Relaxed point defects in Au3LiO15Sr10 (Cm)

Each is one defect in a periodic cell, named by the atoms that it adds and removes. Nearby atoms may have rearranged, and its site needn't be the most stable one. Unless it was free, the lattice is the bulk crystal's, which may come from another functional.

Au in place of one O atom (Au10Li3O44Sr30, charge +1), loosely relaxed in r2SCAN+rVV10:
87
Lattice="-7.9275 -6.5213 -0.0816 -7.9275 6.5213 -0.0816 0.9746 0 -13.0442" pbc="T T T"
O -7.04 -4.153 -13.119
O -4.314 -2.298 -13.076
Sr -12.415 -1.905 -13.145
Sr -6.854 -1.825 -13.063
Sr -6.852 1.825 -13.061
Sr -12.417 1.9 -13.147
O -4.314 2.294 -13.075
O -7.041 4.154 -13.12
Sr -1.676 -1.917 -13.047
Sr -1.677 1.921 -13.047
O -13.451 -0.001 -11.773
O -2.787 0.001 -11.762
O -8.113 0 -11.662
Sr -6.665 -4.61 -10.557
O -11.915 -2.037 -10.554
Sr -3.985 -1.906 -10.57
Sr -3.985 1.908 -10.57
O -11.915 2.039 -10.555
Sr -6.665 4.609 -10.557
O -9.274 -4.481 -10.536
O -6.611 -2.037 -10.463
Sr -9.269 -1.927 -10.483
Au -11.911 0.001 -10.533
Sr -9.268 1.927 -10.481
O -6.611 2.036 -10.462
O -9.274 4.48 -10.537
Au -6.594 0 -10.406
Au -1.333 0 -10.437
O -10.365 0 -9.254
O -5.027 0 -9.177
O 0.17 0 -9.119
Sr -8.947 -4.582 -7.95
Sr -11.609 -1.941 -7.992
Li -14.263 0 -8.022
Li -8.951 0 -7.969
Sr -11.609 1.942 -7.992
Sr -8.947 4.583 -7.951
O -8.929 -2.12 -7.917
Sr -6.247 -1.977 -7.92
Li -3.648 0 -7.917
Sr -6.247 1.978 -7.919
O -8.929 2.121 -7.916
O -6.314 -4.414 -7.836
O -3.667 -2.169 -7.847
O -3.667 2.17 -7.846
O -6.314 4.415 -7.836
O -12.776 0.001 -6.626
O -7.49 0 -6.564
O -2.307 0.001 -6.536
Sr -8.634 -1.98 -5.444
Sr -3.391 -1.953 -5.398
Sr -8.635 1.98 -5.443
Sr -3.392 1.954 -5.398
Sr -6.033 -4.602 -5.346
O -8.681 -4.472 -5.3
O -11.279 -2.037 -5.337
O -6.005 -2.039 -5.266
Au -11.289 0 -5.349
Au -6.014 0.001 -5.266
O -11.279 2.037 -5.337
O -6.006 2.04 -5.266
O -8.68 4.472 -5.301
Sr -6.032 4.602 -5.346
Au -0.765 0 -5.25
O -15.116 0 -4.147
O -9.831 0 -3.971
O -4.518 0.001 -3.924
Au -8.198 0.001 -2.769
Sr -10.835 -2.046 -2.699
O -8.206 -2.043 -2.747
O -2.908 -2.029 -2.671
Au -13.262 0.001 -2.664
Au -2.893 0 -2.701
Sr -10.835 2.045 -2.7
O -8.206 2.044 -2.746
O -2.907 2.028 -2.671
O -5.467 -4.468 -2.619
O -5.467 4.469 -2.619
Sr -8.135 -4.612 -2.485
Sr -5.534 -1.938 -2.453
Sr -5.533 1.94 -2.453
Sr -8.135 4.614 -2.486
O -6.746 0.001 -1.467
O -1.479 0.001 -1.363
Au -10.791 0.001 -0.303
O -10.706 -2.045 -0.206
O -10.705 2.048 -0.206

Au in place of one O atom (Au10Li3O44Sr30, charge +3), loosely relaxed in r2SCAN+rVV10:
87
Lattice="-7.9275 -6.5213 -0.0816 -7.9275 6.5213 -0.0816 0.9746 0 -13.0442" pbc="T T T"
Sr -12.327 -1.854 -13.153
Sr -6.943 -1.729 -13.08
Sr -11.95 1.854 -13.076
Sr -6.966 1.922 -13.087
O -4.505 -2.405 -13.044
Sr -1.666 -1.859 -13.029
O -8.106 0.046 -11.766
O -2.849 -0.015 -11.69
O -13.604 0.093 -11.671
Sr -9.284 -1.916 -10.698
O -9.256 -4.471 -10.556
O -11.934 -1.979 -10.604
Sr -4.017 -1.889 -10.567
Sr -9.246 1.953 -10.602
O -6.648 -2.009 -10.49
Au -6.631 0.027 -10.456
Au -11.92 0.053 -10.542
Sr -4.009 1.92 -10.515
O -11.894 2.07 -10.519
O -6.615 2.059 -10.484
O -9.262 4.504 -10.507
Au -1.328 0.019 -10.422
Sr -6.667 4.587 -10.427
Sr -6.627 -4.508 -10.272
O -10.38 0.007 -9.338
O -5.097 0.02 -9.176
O 0.155 0.038 -9.074
Sr -11.54 -1.932 -8.019
Li -14.246 -0.025 -7.995
Li -8.93 -0.001 -8.016
Sr -11.516 1.999 -7.987
Sr -8.997 -4.524 -7.944
O -6.285 -4.352 -7.876
O -8.939 -2.064 -7.906
Sr -6.266 -1.892 -7.908
Li -3.674 -0.01 -7.91
Sr -6.272 1.976 -7.915
O -8.938 2.116 -7.907
O -3.644 2.151 -7.853
O -6.29 4.424 -7.887
Sr -8.977 4.587 -7.934
O -3.655 -2.097 -7.795
O -12.707 0.049 -6.695
O -7.468 0.044 -6.542
O -2.264 0.017 -6.432
Sr -5.934 -4.5 -5.466
Sr -8.662 -1.923 -5.454
O -11.279 -2.008 -5.375
Au -11.272 0.021 -5.356
Sr -8.645 1.996 -5.44
Sr -3.391 2.021 -5.381
Sr -5.964 4.592 -5.436
O -8.655 -4.451 -5.305
O -6.004 -2.003 -5.26
Sr -3.382 -1.955 -5.327
Au -5.99 0.027 -5.251
O -11.248 2.057 -5.3
O -8.631 4.515 -5.272
Au -0.74 0.026 -5.198
O -5.978 2.063 -5.242
O -14.896 0.11 -4.289
O -9.86 -0.067 -3.929
O -4.58 -0.072 -3.787
Sr -8.208 -4.434 -2.824
Au -13.559 0.014 -2.772
Au -8.201 0.019 -2.771
O -8.248 2.045 -2.763
O -8.19 -2.011 -2.727
Au -2.907 0.055 -2.714
O -2.957 2.077 -2.734
O -5.624 4.503 -2.729
O -5.618 -4.472 -2.639
O -2.907 -1.987 -2.626
Sr -8.196 4.509 -2.63
Sr -10.851 -1.934 -2.476
Sr -10.851 1.931 -2.538
Sr -5.603 1.981 -2.498
Sr -5.555 -1.951 -2.391
O -1.238 0.102 -1.62
O -12.098 -0.033 -1.471
O -6.782 0.052 -1.437
O -10.286 -2.444 -0.153
Au -7.948 -6.273 -0.081
Sr -2.952 1.837 -0.054
O -10.543 2.345 -0.119
O -5.308 2.355 -0.086
O -7.945 4.361 -0.121

Au in place of one O atom (Au10Li3O44Sr30, charge +2, atomic moments summing to 0.9 μB), relaxed in r2SCAN+rVV10:
87
Lattice="-7.9275 -6.5213 -0.0816 -7.9275 6.5213 -0.0816 0.9746 0 -13.0442" pbc="T T T"
Au -6.866 -6.219 -13.083
O -4.501 -2.386 -13.057
Sr -12.34 -1.866 -13.145
Sr -6.927 -1.738 -13.097
Sr -11.939 1.876 -13.072
Sr -6.95 1.92 -13.097
O -9.561 2.351 -13.15
Sr -1.63 -1.841 -13.039
O -8.097 0.039 -11.777
O -2.843 -0.016 -11.688
O -13.577 0.052 -11.583
Sr -9.268 -1.928 -10.694
O -11.905 -1.992 -10.589
Sr -4.011 -1.893 -10.573
Sr -9.234 1.951 -10.601
O -9.255 -4.476 -10.548
O -6.639 -2.018 -10.497
Au -11.883 0.041 -10.521
Au -6.624 0.018 -10.465
Sr -4.003 1.914 -10.522
O -6.609 2.048 -10.486
O -11.878 2.063 -10.514
O -9.263 4.503 -10.506
Au -1.326 0.017 -10.417
Sr -6.668 4.57 -10.422
Sr -6.624 -4.517 -10.267
O -10.336 0.004 -9.324
O -5.098 0.011 -9.182
O 0.158 0.032 -9.071
Sr -11.537 -1.951 -8.013
Li -14.24 -0.032 -7.996
Li -8.933 -0.011 -8.002
Sr -11.514 2.004 -7.984
Sr -9.009 -4.546 -7.938
O -6.28 -4.358 -7.879
O -8.96 -2.121 -7.926
Sr -6.288 -1.896 -7.905
Li -3.688 -0.011 -7.906
Sr -6.292 1.964 -7.909
O -3.658 2.133 -7.857
O -8.956 2.169 -7.93
O -6.289 4.417 -7.888
Sr -8.985 4.602 -7.932
O -3.667 -2.089 -7.8
O -12.71 0.044 -6.699
O -7.581 0.035 -6.601
O -2.252 0.016 -6.45
Sr -5.945 -4.502 -5.458
Sr -8.682 -1.928 -5.462
O -11.292 -2.011 -5.375
Au -11.281 0.02 -5.355
Sr -8.659 2 -5.448
Sr -3.418 1.983 -5.356
Sr -5.976 4.583 -5.43
O -8.659 -4.454 -5.305
O -6.041 -2.025 -5.275
Sr -3.397 -1.93 -5.319
Au -6.075 0.018 -5.281
O -11.259 2.057 -5.309
O -6.027 2.07 -5.269
O -8.636 4.517 -5.268
Au -0.741 0.026 -5.197
O -14.897 0.101 -4.285
O -4.549 -0.009 -3.98
O -9.878 -0.064 -3.917
Sr -8.235 -4.433 -2.803
Au -13.561 0.024 -2.763
Au -8.202 0.028 -2.782
O -8.249 2.059 -2.765
O -5.611 -4.46 -2.652
O -8.189 -2.002 -2.733
Au -2.908 0.048 -2.701
O -2.967 2.12 -2.733
O -5.635 4.512 -2.713
O -2.914 -2.037 -2.621
Sr -8.218 4.551 -2.592
Sr -10.853 -1.929 -2.462
Sr -10.849 1.945 -2.533
Sr -5.579 1.981 -2.527
Sr -5.522 -1.923 -2.426
O -12.107 -0.024 -1.453
O -6.765 0.056 -1.466
O -1.195 0.182 -1.479
O -10.261 -2.451 -0.146
Sr -2.929 1.824 -0.078
O -5.301 2.346 -0.089
O -7.929 4.336 -0.088

Au in place of one Li atom (Au10Li2O45Sr30, charge +2), loosely relaxed in r2SCAN+rVV10:
87
Lattice="-7.9275 -6.5213 -0.0816 -7.9275 6.5213 -0.0816 0.9746 0 -13.0442" pbc="T T T"
Sr -12.184 -1.865 -13.162
Sr -12.184 1.864 -13.162
O -4.284 -2.27 -13.069
Sr -6.976 -1.838 -13.106
Sr -6.974 1.841 -13.104
O -4.287 2.27 -13.067
Sr -1.689 -1.863 -13.036
Sr -1.692 1.864 -13.038
O -13.347 0.001 -11.854
O -8.119 0 -11.741
O -2.835 -0.002 -11.636
Sr -6.629 -4.567 -10.791
Sr -6.633 4.576 -10.782
Sr -9.303 -1.904 -10.684
Sr -9.299 1.906 -10.684
Sr -4.034 -1.922 -10.586
Sr -4.033 1.922 -10.586
O -9.28 -4.493 -10.505
O -11.921 -2.038 -10.531
O -6.643 -2.034 -10.479
Au -11.908 0.001 -10.509
O -11.919 2.039 -10.532
O -6.642 2.036 -10.479
O -9.275 4.494 -10.5
Au -6.643 0 -10.441
Au -1.358 0.001 -10.381
O 0.404 0.023 -9.344
O -10.383 0 -9.204
O -5.121 0 -9.142
Sr -9.003 -4.537 -7.979
Sr -11.478 -1.981 -7.995
Au -14.206 0.001 -7.97
Li -8.919 -0.001 -8.004
Sr -11.477 1.981 -7.996
Sr -9.006 4.536 -7.976
O -8.929 -2.155 -7.868
Sr -6.277 -1.958 -7.944
Li -3.681 0.001 -7.924
Sr -6.279 1.957 -7.946
O -8.928 2.155 -7.866
O -6.295 4.488 -7.857
O -6.281 -4.488 -7.841
O -3.655 -2.144 -7.824
O -3.655 2.144 -7.822
O -7.474 -0.001 -6.604
O -2.192 -0.001 -6.537
O -13.033 -0.015 -6.341
O -11.292 -2.038 -5.355
Sr -8.65 -1.971 -5.41
Au -11.295 -0.003 -5.35
O -11.299 2.034 -5.362
Sr -8.652 1.968 -5.41
O -8.637 -4.484 -5.33
O -5.995 -2.032 -5.304
Sr -3.368 -1.959 -5.333
Au -6.001 -0.002 -5.303
O -5.995 2.028 -5.305
Sr -3.367 1.956 -5.332
O -8.637 4.481 -5.33
Sr -6.049 -4.479 -5.214
Au -0.706 -0.001 -5.241
Sr -6.052 4.471 -5.211
O -9.817 0.01 -4.038
O -15.169 -0.001 -3.948
O -4.556 -0.002 -3.912
O -8.2 -2.034 -2.772
Au -13.466 -0.001 -2.826
Au -8.174 -0.001 -2.803
O -8.195 2.033 -2.77
O -5.556 -4.486 -2.707
O -2.932 -2.036 -2.689
Au -2.915 -0.001 -2.713
O -2.931 2.033 -2.69
O -5.558 4.484 -2.707
Sr -10.808 -1.956 -2.49
Sr -10.804 1.955 -2.489
Sr -8.206 -4.577 -2.427
Sr -5.541 -1.946 -2.405
Sr -5.538 1.944 -2.403
Sr -8.206 4.575 -2.424
O -12.014 0 -1.535
O -6.768 -0.001 -1.451
O -1.505 -0.001 -1.373
O -7.921 -4.201 -0.099
O -10.564 -2.299 -0.112
O -10.566 2.3 -0.111
O -7.92 4.204 -0.094

Au in place of one Li atom (Au10Li2O45Sr30, charge +1, atomic moments summing to 0.9 μB), loosely relaxed in r2SCAN+rVV10:
87
Lattice="-7.9275 -6.5213 -0.0816 -7.9275 6.5213 -0.0816 0.9746 0 -13.0442" pbc="T T T"
Sr -12.172 -1.852 -13.162
Sr -12.171 1.852 -13.161
O -4.285 -2.312 -13.061
Sr -6.964 -1.846 -13.097
Sr -6.963 1.847 -13.096
O -4.286 2.312 -13.06
Sr -1.709 -1.873 -13.046
Sr -1.71 1.873 -13.046
O -13.355 0 -11.843
O -8.128 0 -11.738
O -2.906 -0.001 -11.678
Sr -6.649 -4.586 -10.778
Sr -6.65 4.59 -10.776
Sr -9.315 -1.906 -10.683
Sr -9.314 1.907 -10.682
Sr -4.05 -1.931 -10.595
Sr -4.051 1.931 -10.594
O -9.32 -4.489 -10.528
O -11.928 -2.034 -10.52
O -6.658 -2.036 -10.475
Au -11.919 0 -10.497
O -11.927 2.035 -10.52
O -6.658 2.036 -10.475
O -9.317 4.49 -10.527
Au -6.655 0 -10.435
Au -1.422 0.001 -10.418
O 0.302 0.008 -9.38
O -10.383 0 -9.207
O -5.13 0 -9.141
Sr -9.019 -4.535 -7.99
Sr -11.495 -1.955 -7.959
Au -14.279 0 -7.982
Li -8.925 -0.001 -7.996
Sr -11.495 1.955 -7.958
Sr -9.02 4.534 -7.99
O -6.331 -4.471 -7.865
O -8.936 -2.146 -7.875
Sr -6.285 -1.963 -7.941
Li -3.692 0.001 -7.921
Sr -6.285 1.963 -7.942
O -8.936 2.146 -7.874
O -6.336 4.47 -7.871
O -3.668 -2.153 -7.82
O -3.668 2.152 -7.819
O -7.456 0 -6.616
O -12.958 -0.005 -6.476
O -2.188 -0.001 -6.545
Sr -8.645 -1.963 -5.405
Sr -8.646 1.962 -5.405
O -8.626 -4.484 -5.331
O -11.278 -2.076 -5.319
O -5.99 -2.035 -5.303
Sr -3.362 -1.964 -5.331
Au -11.278 -0.001 -5.293
Au -5.993 -0.001 -5.304
O -5.99 2.033 -5.303
Sr -3.362 1.963 -5.331
O -11.28 2.074 -5.32
O -8.626 4.483 -5.331
Sr -6.013 -4.507 -5.248
Au -0.704 -0.001 -5.245
Sr -6.014 4.504 -5.248
O -9.652 0.003 -4.053
O -15.154 -0.001 -3.963
O -4.548 -0.001 -3.91
Au -13.455 0 -2.836
O -5.553 -4.488 -2.711
O -8.165 -2.043 -2.728
O -2.919 -2.034 -2.687
Au -8.136 0 -2.738
Au -2.904 0 -2.713
O -8.163 2.043 -2.727
O -2.92 2.033 -2.687
O -5.553 4.487 -2.712
Sr -10.78 -1.948 -2.511
Sr -10.779 1.947 -2.511
Sr -8.193 -4.577 -2.424
Sr -5.531 -1.947 -2.389
Sr -5.53 1.945 -2.388
Sr -8.193 4.576 -2.423
O -11.992 0 -1.556
O -6.702 -0.001 -1.383
O -1.497 0 -1.37
O -7.933 -4.214 -0.088
O -10.562 -2.289 -0.119
O -10.562 2.289 -0.119
O -7.931 4.214 -0.087

Au in place of one Sr atom (Au10Li3O45Sr29, charge +1), loosely relaxed in r2SCAN+rVV10:
87
Lattice="-7.9275 -6.5213 -0.0816 -7.9275 6.5213 -0.0816 0.9746 0 -13.0442" pbc="T T T"
O -9.293 -2.348 -13.083
Sr -12.411 -1.845 -13.129
Sr -1.7 1.789 -13.051
Sr -12.402 1.88 -13.09
Sr -1.343 -1.819 -12.978
O -9.964 2.474 -13.044
Au -7.246 -2.216 -12.901
O -5.176 -2.258 -12.84
O -7.804 -0.305 -12.046
O -2.811 -0.086 -11.711
O -13.49 0.012 -11.714
Sr -9.259 1.901 -10.763
O -11.876 -2.048 -10.576
Sr -9.205 -1.963 -10.57
Sr -4.03 -1.961 -10.591
O -6.6 1.944 -10.586
Sr -3.969 1.887 -10.558
Sr -6.638 -4.569 -10.453
O -9.274 -4.529 -10.514
Au -6.557 -0.108 -10.496
Au -11.892 -0.009 -10.536
O -11.917 2.017 -10.523
O -9.219 4.45 -10.481
Sr -6.617 4.563 -10.491
Au -1.333 -0.04 -10.383
O -6.605 -2.09 -10.212
O -10.263 0.004 -9.375
O -5.118 0.025 -9.13
O 0.174 -0.006 -9.079
Sr -11.509 -1.971 -8.018
Li -14.197 0 -8.029
Li -8.921 0.006 -7.998
Sr -11.485 1.959 -8.014
Sr -8.918 -4.57 -7.928
O -6.279 -4.417 -7.864
O -8.951 -2.128 -7.882
Li -3.655 -0.023 -7.896
Sr -6.294 1.932 -7.934
O -8.914 2.116 -7.865
O -6.262 4.381 -7.904
Sr -8.942 4.547 -7.923
O -3.628 -2.125 -7.797
Sr -6.234 -1.949 -7.836
O -3.619 2.105 -7.837
O -12.647 -0.004 -6.717
O -7.497 0.034 -6.5
O -2.218 -0.025 -6.423
Sr -5.936 4.553 -5.452
Sr -5.927 -4.523 -5.434
Sr -8.656 -1.972 -5.433
Sr -8.649 1.994 -5.382
Sr -3.338 1.967 -5.374
O -8.615 -4.487 -5.299
O -11.253 -2.037 -5.328
Sr -3.359 -1.989 -5.29
Au -11.258 0 -5.324
O -11.25 2.033 -5.322
O -5.992 -2.03 -5.248
Au -5.994 0 -5.226
Au -0.695 0 -5.179
O -5.952 2.042 -5.233
O -8.595 4.486 -5.244
O -14.829 0.035 -4.311
O -4.481 -0.159 -3.909
O -10.018 0.031 -3.746
O -8.211 -1.991 -2.942
Au -13.535 0.019 -2.761
Au -8.21 0.038 -2.829
Au -2.882 0.009 -2.687
O -8.274 2.068 -2.731
O -2.898 2.055 -2.719
O -5.579 4.516 -2.712
Sr -8.208 -4.463 -2.616
O -5.603 -4.466 -2.642
O -2.911 -2.015 -2.558
Sr -5.461 2.028 -2.556
Sr -8.158 4.529 -2.536
Sr -10.804 -1.907 -2.39
Sr -10.895 1.975 -2.362
Sr -5.687 -1.931 -2.268
O -6.638 0.141 -1.696
O -1.351 0.044 -1.471
O -12.164 -0.012 -1.368
O -8.037 -4.171 -0.205
Sr -7.621 1.719 -0.08
O -5.144 2.335 -0.106
O -7.879 4.12 -0.097
